Relaxed structures: Fm-3m ScSb(100) on Im-3m W(110)

5 cells of ScSb(100) on 12 of W(110), with [031] along [1-10]; the film is strained by +2.1% and −3.8% in the plane and +0.5% along its normal. The learned potential PET-MAD placed the film on the substrate, for up to three pairs of terminations. DFT then relaxed up to 6 Å on each side of the interface, with the rest of the substrate held and the rest of the film rigid, and the same atoms of each slab alone.

The strained slab of Fm-3m ScSb(100) alone (20 Sb and 20 Sc atoms), relaxed in r2SCAN+rVV10:
40
Lattice="-7.295 5.1584 0 -5.4713 -7.7376 0 0 0 22.4" pbc="T T F"
Sb -7.128 -5.44 6.655
Sb -2.386 -1.829 6.654
Sb -6.398 -1.313 6.654
Sb -10.41 -0.797 6.654
Sb -5.668 2.813 6.655
Sc -4.756 -3.634 6.94
Sc -8.768 -3.118 6.94
Sc -4.027 0.492 6.94
Sc -8.04 1.008 6.94
Sc -7.31 5.135 6.94
Sc -7.127 -5.443 9.664
Sc -2.385 -1.832 9.664
Sc -6.398 -1.316 9.664
Sc -10.41 -0.8 9.664
Sc -5.668 2.811 9.664
Sb -4.756 -3.637 9.794
Sb -8.768 -3.122 9.794
Sb -4.027 0.489 9.794
Sb -8.039 1.005 9.794
Sb -7.309 5.132 9.794
Sb -7.126 -5.448 12.63
Sb -2.384 -1.837 12.63
Sb -6.396 -1.321 12.63
Sb -10.409 -0.805 12.63
Sb -5.667 2.806 12.63
Sc -4.752 -3.642 12.727
Sc -8.765 -3.126 12.727
Sc -4.023 0.485 12.727
Sc -8.035 1.001 12.727
Sc -7.306 5.127 12.727
Sc -7.128 -5.442 15.462
Sc -2.386 -1.831 15.462
Sc -6.399 -1.315 15.462
Sc -10.411 -0.799 15.462
Sc -5.669 2.812 15.462
Sb -4.755 -3.639 15.784
Sb -8.768 -3.123 15.784
Sb -4.026 0.488 15.784
Sb -8.038 1.004 15.784
Sb -7.309 5.13 15.784
